Relaxed structures from a DFT study of a vacancy of Be next to interstitial H in BeO (P63mc)

They can include metastable forms and reference structures, such as a clean host or a free molecule. Learned potentials proposed many of the starting structures, and made any amorphous part.

A periodic cell (Be149HO150, charge +1, net moment 2 μB), relaxed in DD-r2SCAN (33.8% exact exchange):
300
Lattice="13.3467 0 0 -6.6734 11.5586 0 0 0 12.998" pbc="T T T"
Be -0.006 1.439 0.035
Be 2.682 1.54 0.019
Be 5.342 1.542 0.003
Be 8.002 1.543 0.002
Be 10.659 1.548 0.013
Be -1.427 3.906 0.026
Be 1.421 3.911 0.035
Be 4.023 3.86 0.005
Be 6.674 3.855 0.001
Be 9.326 3.856 0
Be -2.68 6.177 0.001
Be -0.009 6.176 0.007
Be 2.682 6.183 0.006
Be 5.343 6.167 0.002
Be 8.006 6.165 0.001
Be -4.004 8.472 0.002
Be -1.337 8.48 0.002
Be 1.332 8.481 0.002
Be 4.004 8.476 0.002
Be 6.673 8.469 0.003
Be -5.333 10.764 0.011
Be -2.666 10.786 0.004
Be -0.002 10.79 0.002
Be 2.663 10.789 0.003
Be 5.329 10.766 0.009
O -0.002 1.538 1.64
O 2.668 1.543 1.64
O 5.337 1.542 1.637
O 8.006 1.542 1.637
O 10.675 1.542 1.641
O -1.339 3.856 1.644
O 1.336 3.856 1.64
O 4.002 3.853 1.636
O 6.671 3.854 1.637
O 9.34 3.853 1.638
O -2.671 6.166 1.638
O 0 6.166 1.639
O 2.668 6.166 1.637
O 5.337 6.165 1.637
O 8.007 6.165 1.637
O -4.005 8.477 1.637
O -1.336 8.478 1.637
O 1.334 8.478 1.637
O 4.003 8.477 1.636
O 6.672 8.477 1.636
O -5.339 10.789 1.637
O -2.671 10.789 1.637
O -0.002 10.789 1.637
O 2.668 10.789 1.637
O 5.337 10.788 1.637
Be 1.344 0.763 2.179
Be 4.011 0.767 2.171
Be 6.673 0.77 2.169
Be 9.335 0.769 2.17
Be 11.997 0.763 2.179
Be -0.005 3.086 2.189
Be 2.681 3.08 2.179
Be 5.342 3.082 2.17
Be 8.004 3.083 2.17
Be 10.663 3.08 2.178
Be -1.339 5.408 2.177
Be 1.333 5.411 2.179
Be 4.007 5.398 2.17
Be 6.673 5.395 2.169
Be 9.339 5.396 2.17
Be -2.671 7.708 2.17
Be -0.001 7.713 2.17
Be 2.668 7.711 2.169
Be 5.338 7.706 2.169
Be 8.008 7.705 2.169
Be -4 10.014 2.17
Be -1.334 10.018 2.169
Be 1.332 10.019 2.168
Be 3.998 10.015 2.17
Be 6.672 10.012 2.171
O 1.334 0.77 3.805
O 4.004 0.771 3.803
O 6.672 0.771 3.804
O 9.341 0.771 3.803
O 12.011 0.771 3.805
O 0 3.082 3.805
O 2.669 3.083 3.804
O 5.338 3.083 3.803
O 8.007 3.083 3.804
O 10.676 3.083 3.805
O -1.335 5.395 3.805
O 1.334 5.395 3.805
O 4.004 5.395 3.803
O 6.673 5.394 3.804
O 9.342 5.394 3.805
O -2.67 7.706 3.804
O -0.001 7.707 3.804
O 2.669 7.707 3.803
O 5.338 7.706 3.803
O 8.008 7.706 3.804
O -4.004 10.017 3.803
O -1.336 10.018 3.803
O 1.333 10.018 3.803
O 4.002 10.017 3.802
O 6.673 10.017 3.802
Be -0.002 1.538 4.333
Be 2.674 1.54 4.331
Be 5.34 1.542 4.334
Be 8.006 1.542 4.334
Be 10.671 1.542 4.334
Be -1.341 3.857 4.337
Be 1.337 3.856 4.335
Be 4.009 3.856 4.333
Be 6.674 3.854 4.334
Be 9.339 3.855 4.337
Be -2.673 6.166 4.337
Be -0.003 6.169 4.336
Be 2.672 6.168 4.333
Be 5.34 6.165 4.333
Be 8.008 6.164 4.335
Be -4.004 8.474 4.334
Be -1.336 8.477 4.334
Be 1.333 8.478 4.333
Be 4.004 8.476 4.333
Be 6.673 8.473 4.333
Be -5.338 10.782 4.331
Be -2.668 10.786 4.333
Be -0.001 10.789 4.334
Be 2.666 10.788 4.333
Be 5.336 10.783 4.331
O -0.001 1.54 5.97
O 2.672 1.541 5.965
O 5.338 1.542 5.97
O 8.007 1.542 5.971
O 10.674 1.542 5.967
O -1.334 3.852 5.97
O 1.335 3.854 5.971
O 4.005 3.854 5.969
O 6.673 3.853 5.971
O 9.343 3.853 5.972
O -2.668 6.163 5.972
O -0.001 6.166 5.969
O 2.671 6.166 5.968
O 5.339 6.165 5.97
O 8.009 6.164 5.971
O -4.004 8.475 5.97
O -1.335 8.477 5.97
O 1.334 8.477 5.97
O 4.004 8.476 5.969
O 6.673 8.475 5.969
O -5.338 10.785 5.966
O -2.67 10.788 5.97
O -0.001 10.789 5.97
O 2.668 10.788 5.969
O 5.337 10.785 5.965
Be 1.343 0.763 6.477
Be 4.009 0.768 6.495
Be 6.674 0.77 6.498
Be 9.338 0.77 6.497
Be 12 0.764 6.478
Be -0.005 3.088 6.483
Be 2.677 3.081 6.485
Be 5.342 3.083 6.498
Be 8.008 3.083 6.5
Be 10.675 3.084 6.503
Be -1.336 5.395 6.504
Be 1.335 5.405 6.487
Be 4.007 5.396 6.496
Be 6.675 5.394 6.499
Be 9.343 5.394 6.502
Be -2.669 7.704 6.5
Be -0.001 7.709 6.498
Be 2.669 7.709 6.496
Be 5.339 7.705 6.497
Be 8.009 7.703 6.498
Be -4.001 10.013 6.495
Be -1.334 10.017 6.498
Be 1.333 10.018 6.498
Be 4 10.015 6.494
Be 6.672 10.013 6.493
O 1.339 0.766 8.12
O 4.002 0.771 8.137
O 6.672 0.771 8.136
O 9.341 0.77 8.136
O 12.007 0.766 8.118
O 0.009 3.076 8.139
O 2.672 3.081 8.131
O 5.337 3.083 8.138
O 8.008 3.083 8.138
O 10.681 3.078 8.139
O -1.33 5.391 8.139
O 1.337 5.398 8.127
O 4.004 5.394 8.136
O 6.674 5.394 8.137
O 9.345 5.393 8.139
O -2.668 7.704 8.137
O 0 7.706 8.136
O 2.669 7.707 8.135
O 5.339 7.706 8.136
O 8.008 7.705 8.137
O -4.004 10.016 8.136
O -1.336 10.018 8.136
O 1.333 10.018 8.136
O 4.002 10.017 8.134
O 6.673 10.018 8.135
Be -0.004 1.536 8.541
Be 1.346 3.862 8.586
Be -5.335 10.777 8.649
Be 5.333 10.779 8.65
Be 2.675 1.538 8.65
Be 5.342 1.542 8.662
Be 8.005 1.543 8.663
Be 10.669 1.544 8.659
Be -1.338 3.851 8.703
Be 4.01 3.856 8.659
Be 6.676 3.854 8.664
Be 9.345 3.853 8.67
Be -2.667 6.162 8.668
Be -0.005 6.169 8.661
Be 2.674 6.172 8.656
Be 5.342 6.165 8.663
Be 8.01 6.163 8.665
Be -4.003 8.471 8.662
Be -1.336 8.477 8.664
Be 1.333 8.479 8.663
Be 4.004 8.475 8.66
Be 6.674 8.472 8.662
Be -2.667 10.785 8.661
Be -0.001 10.789 8.664
Be 2.665 10.788 8.663
O -0.005 1.332 10.232
O 2.667 1.543 10.305
O 5.336 1.544 10.302
O 8.004 1.542 10.302
O 10.672 1.537 10.304
O -1.335 3.858 10.309
O 1.342 3.884 10.279
O 3.987 3.852 10.304
O 6.67 3.854 10.303
O 9.344 3.85 10.306
O -2.668 6.167 10.305
O 0.005 6.169 10.305
O 2.672 6.171 10.301
O 5.337 6.164 10.302
O 8.008 6.164 10.303
O -4.005 8.476 10.302
O -1.336 8.479 10.303
O 1.334 8.478 10.303
O 4.004 8.477 10.301
O 6.673 8.478 10.302
O -5.34 10.79 10.3
O -2.671 10.79 10.303
O -0.002 10.79 10.303
O 2.667 10.789 10.303
O 5.335 10.787 10.3
H 0.417 3.614 10.46
Be 4.023 0.765 10.833
Be 6.674 0.771 10.831
Be 9.326 0.773 10.831
Be 2.693 3.061 10.847
Be 5.343 3.084 10.83
Be 8.011 3.085 10.83
Be 10.711 3.096 10.825
Be -1.335 5.37 10.826
Be 4.008 5.399 10.832
Be 6.676 5.394 10.831
Be 9.345 5.392 10.829
Be 1.341 5.467 10.841
Be -2.667 7.702 10.83
Be -0.006 7.714 10.831
Be 2.67 7.718 10.83
Be 5.339 7.704 10.831
Be 8.009 7.701 10.831
Be -3.99 10.002 10.832
Be -1.332 10.017 10.832
Be 1.33 10.02 10.831
Be 3.988 10.007 10.831
Be 6.67 10.005 10.835
Be 1.423 0.725 10.871
Be 11.916 0.73 10.864
O 1.336 0.769 12.472
O 4 0.774 12.469
O 6.67 0.772 12.469
O 9.341 0.773 12.47
O 12.006 0.767 12.47
O 2.667 3.085 12.468
O 5.336 3.084 12.467
O 8.003 3.082 12.469
O 10.671 3.084 12.476
O -1.339 5.399 12.476
O 1.338 5.4 12.466
O 4.003 5.396 12.469
O 6.672 5.395 12.469
O 9.341 5.395 12.471
O -2.671 7.71 12.469
O -0.001 7.707 12.469
O 2.669 7.71 12.467
O 5.338 7.707 12.468
O 8.007 7.707 12.469
O -4.005 10.018 12.467
O -1.336 10.02 12.469
O 1.332 10.019 12.469
O 4.001 10.017 12.467
O 6.672 10.019 12.469
O -0.005 3.082 12.686

A periodic cell (Be149HO150, net moment 1 μB), relaxed in DD-r2SCAN (33.8% exact exchange):
300
Lattice="13.3467 0 0 -6.6734 11.5586 0 0 0 12.998" pbc="T T T"
Be 4.003 3.852 -0.001
Be 6.673 3.85 -0.001
Be 9.343 3.852 -0.001
Be -2.666 6.164 -0.001
Be -0.001 6.164 -0.001
Be 2.665 6.164 -0.001
Be 5.331 6.151 0.001
Be 8.014 6.151 0.001
Be 6.673 8.38 0.027
Be -3.993 8.482 0.003
Be -1.332 8.477 0
Be 1.331 8.477 0
Be 3.991 8.482 0.003
Be -5.252 10.841 0.009
Be -0.001 10.789 0
Be 5.25 10.841 0.009
O -0.001 1.542 1.638
O 2.67 1.543 1.637
O 5.339 1.543 1.637
O 8.007 1.543 1.637
O 10.675 1.543 1.637
O -1.335 3.853 1.637
O 1.334 3.853 1.637
O 4.004 3.854 1.637
O 6.673 3.855 1.637
O 9.341 3.854 1.637
O -2.67 6.165 1.637
O -0.001 6.165 1.637
O 2.668 6.165 1.637
O 5.337 6.166 1.636
O 8.008 6.166 1.636
O -4.004 8.476 1.639
O -1.335 8.476 1.638
O 1.333 8.476 1.638
O 4.003 8.476 1.639
O 6.673 8.473 1.639
O -5.336 10.79 1.638
O -2.668 10.789 1.639
O -0.001 10.789 1.639
O 2.666 10.789 1.639
O 5.335 10.79 1.638
Be 1.335 0.783 2.171
Be 4.005 0.773 2.167
Be 6.673 0.772 2.167
Be 9.34 0.773 2.167
Be 12.011 0.783 2.171
Be -0.001 3.085 2.167
Be 2.669 3.084 2.167
Be 5.338 3.082 2.167
Be 8.007 3.082 2.167
Be 10.677 3.084 2.167
Be -1.334 5.393 2.167
Be 1.333 5.393 2.167
Be 4 5.392 2.168
Be 6.673 5.392 2.168
Be 9.345 5.392 2.168
Be -2.665 7.704 2.168
Be -0.001 7.705 2.167
Be 2.664 7.704 2.168
Be 5.327 7.701 2.176
Be 8.019 7.701 2.176
Be -3.995 10.016 2.173
Be -1.333 10.018 2.168
Be 1.332 10.018 2.168
Be 3.993 10.016 2.173
Be 6.673 10.023 2.184
O 1.334 0.771 3.803
O 4.004 0.771 3.803
O 6.673 0.771 3.804
O 9.342 0.771 3.803
O 12.011 0.771 3.803
O -0.001 3.082 3.803
O 2.669 3.083 3.803
O 5.338 3.083 3.803
O 8.007 3.083 3.803
O 10.677 3.083 3.803
O -1.335 5.394 3.803
O 1.334 5.394 3.803
O 4.003 5.394 3.802
O 6.673 5.394 3.802
O 9.342 5.394 3.802
O -2.67 7.705 3.803
O -0.001 7.705 3.803
O 2.668 7.705 3.803
O 5.338 7.706 3.804
O 8.007 7.706 3.804
O -4.004 10.018 3.803
O -1.335 10.017 3.804
O 1.334 10.017 3.804
O 4.003 10.018 3.803
O 6.673 10.018 3.803
Be -0.001 1.542 4.338
Be 2.67 1.542 4.336
Be 5.338 1.541 4.334
Be 8.007 1.541 4.334
Be 10.676 1.542 4.336
Be -1.335 3.852 4.334
Be 1.334 3.852 4.334
Be 4.003 3.852 4.334
Be 6.673 3.851 4.333
Be 9.343 3.852 4.334
Be -2.669 6.164 4.334
Be -0.001 6.164 4.334
Be 2.667 6.164 4.334
Be 5.337 6.162 4.333
Be 8.008 6.162 4.333
Be -4.001 8.477 4.335
Be -1.334 8.477 4.334
Be 1.333 8.477 4.334
Be 4 8.477 4.335
Be 6.673 8.477 4.338
Be -5.337 10.791 4.34
Be -2.668 10.79 4.336
Be -0.001 10.789 4.334
Be 2.667 10.79 4.336
Be 5.336 10.791 4.34
O -0.001 1.541 5.968
O 2.669 1.541 5.969
O 5.338 1.542 5.97
O 8.007 1.542 5.97
O 10.676 1.541 5.969
O -1.335 3.852 5.969
O 1.334 3.852 5.969
O 4.003 3.853 5.969
O 6.673 3.853 5.969
O 9.342 3.853 5.969
O -2.67 6.164 5.969
O -0.001 6.164 5.969
O 2.668 6.164 5.969
O 5.338 6.163 5.967
O 8.008 6.163 5.967
O -4.003 8.475 5.967
O -1.335 8.476 5.969
O 1.334 8.476 5.969
O 4.002 8.475 5.967
O 6.673 8.476 5.971
O -5.339 10.788 5.969
O -2.669 10.788 5.968
O -0.001 10.789 5.969
O 2.668 10.788 5.968
O 5.338 10.788 5.969
Be 1.334 0.77 6.508
Be 4.002 0.77 6.503
Be 6.673 0.771 6.5
Be 9.343 0.77 6.503
Be 12.012 0.77 6.508
Be -0.001 3.08 6.502
Be 2.668 3.08 6.501
Be 5.337 3.081 6.5
Be 8.008 3.081 6.5
Be 10.678 3.08 6.501
Be -1.335 5.392 6.5
Be 1.333 5.392 6.5
Be 4.001 5.392 6.498
Be 6.673 5.392 6.497
Be 9.344 5.392 6.498
Be -2.668 7.705 6.499
Be -0.001 7.705 6.499
Be 2.667 7.705 6.499
Be 5.333 7.704 6.49
Be 8.012 7.704 6.49
Be -4.005 10.019 6.505
Be -1.335 10.018 6.5
Be 1.334 10.018 6.5
Be 4.003 10.019 6.505
Be 6.673 10.026 6.511
O 1.334 0.774 8.133
O 4.004 0.77 8.136
O 6.673 0.771 8.136
O 9.341 0.77 8.136
O 12.011 0.774 8.133
O -0.001 3.083 8.136
O 2.669 3.084 8.135
O 5.338 3.083 8.136
O 8.007 3.083 8.136
O 10.676 3.084 8.135
O -1.335 5.393 8.136
O 1.334 5.393 8.136
O 4.003 5.394 8.135
O 6.673 5.395 8.136
O 9.342 5.394 8.135
O -2.668 7.703 8.135
O -0.001 7.704 8.135
O 2.667 7.703 8.135
O 5.336 7.702 8.128
O 8.01 7.702 8.128
O -3.997 10.011 8.13
O -1.333 10.016 8.134
O 1.331 10.016 8.134
O 3.996 10.011 8.13
O 6.673 10.012 8.142
Be 6.673 8.476 8.592
Be -0.001 1.534 8.67
Be 2.665 1.538 8.672
Be 5.337 1.54 8.666
Be 8.008 1.54 8.666
Be 10.681 1.538 8.672
Be -1.334 3.85 8.666
Be 1.333 3.85 8.666
Be 4.002 3.851 8.664
Be 6.673 3.851 8.664
Be 9.344 3.851 8.664
Be -2.668 6.164 8.664
Be -0.001 6.163 8.664
Be 2.666 6.164 8.664
Be 5.336 6.163 8.659
Be 8.01 6.163 8.659
Be -3.999 8.483 8.661
Be -1.334 8.477 8.664
Be 1.332 8.477 8.664
Be 3.997 8.483 8.661
Be -5.337 10.79 8.716
Be -2.67 10.787 8.669
Be -0.001 10.788 8.665
Be 2.669 10.787 8.669
Be 5.335 10.79 8.716
O -0.001 1.538 10.302
O 5.341 1.546 10.302
O 8.004 1.546 10.302
O 2.678 1.556 10.304
O 10.667 1.556 10.304
O -1.335 3.854 10.303
O 1.333 3.854 10.303
O 4.006 3.859 10.302
O 6.673 3.859 10.302
O 9.34 3.859 10.302
O -2.669 6.165 10.303
O -0.001 6.164 10.302
O 2.667 6.165 10.303
O 5.339 6.173 10.302
O 8.006 6.173 10.302
O 6.673 8.445 10.28
O -3.998 8.472 10.302
O -1.332 8.474 10.302
O 1.33 8.474 10.302
O 3.996 8.472 10.302
O -5.255 10.815 10.291
O -2.644 10.788 10.303
O -0.001 10.789 10.302
O 2.643 10.788 10.303
O 5.253 10.815 10.291
H 6.673 9.407 10.46
Be 1.329 0.729 10.811
Be 12.016 0.729 10.811
Be 4.002 0.771 10.824
Be 6.673 0.772 10.829
Be 9.344 0.771 10.824
Be -0.001 3.069 10.827
Be 2.668 3.08 10.828
Be 5.337 3.083 10.829
Be 8.008 3.083 10.829
Be 10.678 3.08 10.828
Be -1.333 5.39 10.83
Be 1.332 5.39 10.83
Be 3.998 5.392 10.828
Be 6.673 5.394 10.83
Be 9.347 5.392 10.828
Be -2.662 7.708 10.829
Be -0.001 7.704 10.83
Be 2.661 7.708 10.829
Be 5.292 7.697 10.836
Be 8.053 7.697 10.836
Be -4.014 10.041 10.815
Be -1.331 10.019 10.829
Be 1.329 10.019 10.829
Be 4.013 10.041 10.815
O 1.34 0.776 12.475
O 4.006 0.772 12.47
O 6.673 0.772 12.47
O 9.339 0.772 12.47
O 12.006 0.776 12.475
O -0.001 3.082 12.47
O 2.67 3.088 12.47
O 5.338 3.085 12.469
O 8.007 3.085 12.469
O 10.675 3.088 12.47
O -1.335 5.395 12.469
O 1.334 5.395 12.469
O 4.003 5.396 12.468
O 6.673 5.397 12.469
O 9.343 5.396 12.468
O -2.669 7.706 12.47
O -0.001 7.704 12.469
O 2.668 7.706 12.47
O 5.337 7.705 12.466
O 8.008 7.705 12.466
O -3.993 10.019 12.477
O -1.33 10.016 12.471
O 1.329 10.016 12.471
O 3.991 10.019 12.477
O 6.673 10.021 12.685
Be -0.001 1.543 12.993
Be 5.339 1.542 12.996
Be 8.006 1.542 12.996
Be 2.674 1.552 12.992
Be 10.671 1.552 12.992
Be -1.334 3.853 12.996
Be 1.333 3.853 12.996
Be -2.655 10.791 12.996
Be 2.653 10.791 12.996

A periodic cell (Be149HO150, charge -1), relaxed in DD-r2SCAN (33.8% exact exchange):
300
Lattice="13.3467 0 0 -6.6734 11.5586 0 0 0 12.998" pbc="T T T"
Be 4 3.851 -0.001
Be 6.673 3.853 0
Be 9.345 3.851 -0.001
Be -2.669 6.166 0
Be -0.001 6.163 -0.001
Be 2.668 6.166 0
Be 5.338 6.169 0.004
Be 8.008 6.169 0.004
Be -4.007 8.487 0
Be -1.336 8.478 0
Be 1.335 8.478 0
Be 4.006 8.487 0
Be 6.673 8.508 0.016
Be -0.001 10.787 0
O -0.001 1.541 1.638
O 2.671 1.544 1.637
O 5.339 1.542 1.637
O 8.006 1.542 1.637
O 10.674 1.544 1.637
O -1.335 3.853 1.637
O 1.334 3.853 1.637
O 4.004 3.853 1.638
O 6.673 3.852 1.639
O 9.342 3.853 1.638
O -2.669 6.163 1.638
O -0.001 6.164 1.638
O 2.668 6.163 1.638
O 5.336 6.159 1.642
O 8.009 6.159 1.642
O -4.004 8.474 1.642
O -1.335 8.475 1.639
O 1.333 8.475 1.639
O 4.003 8.474 1.642
O -2.665 10.788 1.639
O -0.001 10.789 1.639
O 2.664 10.789 1.639
O 6.673 8.452 1.67
O -5.325 10.794 1.66
O 5.324 10.794 1.66
Be 6.673 10.02 2.142
Be 1.335 0.764 2.162
Be 4.001 0.77 2.163
Be 6.673 0.771 2.165
Be 9.344 0.77 2.163
Be 12.011 0.764 2.162
Be -0.001 3.075 2.162
Be 2.668 3.079 2.163
Be 5.337 3.081 2.165
Be 8.008 3.081 2.165
Be 10.678 3.079 2.163
Be -1.335 5.392 2.165
Be 1.334 5.392 2.165
Be 4.003 5.393 2.167
Be 6.673 5.394 2.168
Be 9.343 5.393 2.167
Be -2.672 7.707 2.166
Be -0.001 7.706 2.166
Be 2.671 7.707 2.165
Be 5.339 7.704 2.174
Be 8.006 7.704 2.174
Be -4.008 10.023 2.166
Be -1.337 10.019 2.165
Be 1.335 10.019 2.165
Be 4.007 10.023 2.166
O 1.335 0.775 3.806
O 4.005 0.772 3.803
O 6.673 0.771 3.804
O 9.341 0.772 3.803
O 12.01 0.775 3.806
O -0.001 3.085 3.802
O 2.669 3.084 3.803
O 5.338 3.083 3.804
O 8.007 3.083 3.804
O 10.676 3.084 3.803
O -1.335 5.394 3.804
O 1.334 5.394 3.804
O 4.002 5.393 3.805
O 6.673 5.394 3.806
O 9.343 5.393 3.805
O -2.668 7.704 3.804
O -0.001 7.705 3.804
O 2.666 7.704 3.804
O 5.334 7.702 3.812
O 8.011 7.702 3.812
O -4 10.016 3.808
O -1.334 10.017 3.804
O 1.332 10.017 3.804
O 3.999 10.016 3.808
O 6.673 10.017 3.805
Be -0.001 1.541 4.331
Be 2.667 1.54 4.332
Be 5.337 1.541 4.333
Be 8.008 1.541 4.333
Be 10.678 1.54 4.332
Be -1.335 3.851 4.332
Be 1.333 3.851 4.332
Be 4.002 3.852 4.333
Be 6.673 3.853 4.334
Be 9.343 3.852 4.333
Be -2.669 6.165 4.333
Be -0.001 6.164 4.333
Be 2.668 6.165 4.333
Be 5.337 6.165 4.335
Be 8.008 6.165 4.335
Be -4.003 8.478 4.334
Be -1.335 8.477 4.333
Be 1.334 8.477 4.333
Be 4.002 8.478 4.334
Be 6.673 8.482 4.331
Be -5.342 10.788 4.329
Be -2.671 10.788 4.333
Be -0.001 10.788 4.333
Be 2.669 10.788 4.333
Be 5.34 10.788 4.329
O -0.001 1.545 5.964
O 2.672 1.544 5.967
O 5.339 1.543 5.97
O 8.006 1.543 5.97
O 10.673 1.544 5.967
O -1.336 3.854 5.969
O 1.334 3.854 5.969
O 4.004 3.854 5.97
O 6.673 3.854 5.971
O 9.341 3.854 5.97
O -2.67 6.164 5.97
O -0.001 6.165 5.97
O 2.668 6.164 5.97
O 5.338 6.164 5.972
O 8.007 6.164 5.972
O -4.002 8.474 5.968
O -1.335 8.476 5.969
O 1.333 8.476 5.969
O 4.001 8.474 5.968
O 6.673 8.478 5.971
O -5.338 10.79 5.965
O -2.667 10.791 5.967
O -0.001 10.79 5.969
O 2.665 10.791 5.967
O 5.337 10.79 5.965
Be 1.333 0.772 6.502
Be 4.002 0.771 6.502
Be 6.673 0.771 6.501
Be 9.344 0.771 6.502
Be 12.012 0.772 6.502
Be -0.001 3.08 6.501
Be 2.668 3.081 6.501
Be 5.338 3.083 6.501
Be 8.008 3.083 6.501
Be 10.677 3.081 6.501
Be -1.335 5.393 6.501
Be 1.334 5.393 6.501
Be 4.003 5.395 6.501
Be 6.673 5.395 6.501
Be 9.342 5.395 6.501
Be -2.67 7.707 6.501
Be -0.001 7.707 6.5
Be 2.669 7.707 6.501
Be 5.337 7.709 6.495
Be 8.009 7.709 6.495
Be -4.005 10.02 6.501
Be -1.336 10.02 6.501
Be 1.335 10.02 6.501
Be 4.004 10.02 6.501
Be 6.673 10.028 6.508
O 1.335 0.784 8.12
O 4.005 0.772 8.135
O 6.673 0.772 8.136
O 9.341 0.772 8.135
O 12.01 0.784 8.12
O -0.001 3.088 8.134
O 2.671 3.088 8.134
O 5.339 3.085 8.137
O 8.007 3.085 8.137
O 10.675 3.088 8.134
O -1.336 5.396 8.136
O 1.334 5.396 8.136
O 4.004 5.398 8.137
O 6.673 5.397 8.139
O 9.341 5.398 8.137
O -2.668 7.704 8.136
O -0.001 7.705 8.135
O 2.666 7.704 8.136
O 5.339 7.708 8.133
O 8.007 7.708 8.133
O -3.991 10.011 8.12
O -1.331 10.016 8.133
O 1.33 10.016 8.133
O 3.99 10.011 8.12
O 6.673 10.021 8.134
Be 6.673 8.499 8.62
Be -0.001 1.533 8.669
Be 2.662 1.539 8.675
Be 5.336 1.541 8.668
Be 8.01 1.541 8.668
Be 10.683 1.539 8.675
Be -1.334 3.851 8.668
Be 1.333 3.851 8.668
Be 4.002 3.854 8.668
Be 6.673 3.855 8.668
Be 9.344 3.854 8.668
Be -2.669 6.167 8.668
Be -0.001 6.165 8.666
Be 2.667 6.167 8.668
Be 5.337 6.171 8.666
Be 8.008 6.171 8.666
Be -4.003 8.487 8.666
Be -1.335 8.479 8.666
Be 1.333 8.479 8.666
Be 4.001 8.487 8.666
Be -5.332 10.797 8.708
Be -2.673 10.786 8.672
Be -0.001 10.788 8.668
Be 2.672 10.786 8.672
Be 5.331 10.797 8.708
O -0.001 1.54 10.295
O 5.343 1.548 10.302
O 8.003 1.548 10.302
O 2.683 1.564 10.302
O 10.663 1.564 10.302
O -1.335 3.856 10.302
O 1.334 3.856 10.302
O 4.007 3.862 10.303
O 6.673 3.86 10.304
O 9.338 3.862 10.303
O -2.669 6.165 10.304
O -0.001 6.164 10.303
O 2.667 6.165 10.304
O 5.339 6.174 10.305
O 8.006 6.174 10.305
O 6.673 8.45 10.289
O -3.999 8.472 10.301
O -1.331 8.474 10.302
O 1.33 8.474 10.302
O 3.997 8.472 10.301
O -5.223 10.837 10.254
O -2.637 10.789 10.302
O -0.001 10.789 10.303
O 2.636 10.789 10.302
O 5.221 10.837 10.254
H 6.673 9.381 10.605
Be 1.325 0.718 10.818
Be 12.02 0.718 10.818
Be 3.998 0.77 10.826
Be 6.673 0.772 10.831
Be 9.348 0.77 10.826
Be -0.001 3.064 10.828
Be 2.668 3.079 10.831
Be 5.337 3.084 10.832
Be 8.008 3.084 10.832
Be 10.677 3.079 10.831
Be -1.334 5.391 10.832
Be 1.333 5.391 10.832
Be 4.002 5.396 10.833
Be 6.673 5.399 10.836
Be 9.344 5.396 10.833
Be -2.668 7.712 10.833
Be -0.001 7.705 10.832
Be 2.666 7.712 10.833
Be -4.025 10.046 10.823
Be -1.333 10.021 10.833
Be 1.331 10.021 10.833
Be 4.023 10.046 10.823
Be 5.3 7.705 10.855
Be 8.045 7.705 10.855
O 1.334 0.769 12.47
O 4.005 0.771 12.468
O 6.673 0.771 12.47
O 9.34 0.771 12.468
O 12.011 0.769 12.47
O -0.001 3.081 12.468
O 2.669 3.084 12.471
O 5.338 3.084 12.47
O 8.007 3.084 12.47
O 10.676 3.084 12.471
O -1.335 5.393 12.47
O 1.333 5.393 12.47
O 4.003 5.394 12.47
O 6.673 5.394 12.472
O 9.342 5.394 12.47
O -2.667 7.704 12.471
O -0.001 7.704 12.47
O 2.666 7.704 12.471
O 5.333 7.7 12.473
O 8.013 7.7 12.473
O -3.996 10.014 12.472
O -1.331 10.016 12.473
O 1.33 10.016 12.473
O 3.994 10.014 12.472
O 6.673 9.995 12.605
Be -0.001 1.523 12.986
Be 2.658 1.531 12.989
Be 5.335 1.539 12.995
Be 8.011 1.539 12.995
Be 10.687 1.531 12.989
Be -1.333 3.847 12.995
Be 1.332 3.847 12.995
Be -5.375 10.763 12.97
Be -2.678 10.785 12.993
Be 2.677 10.785 12.993
Be 5.373 10.763 12.97
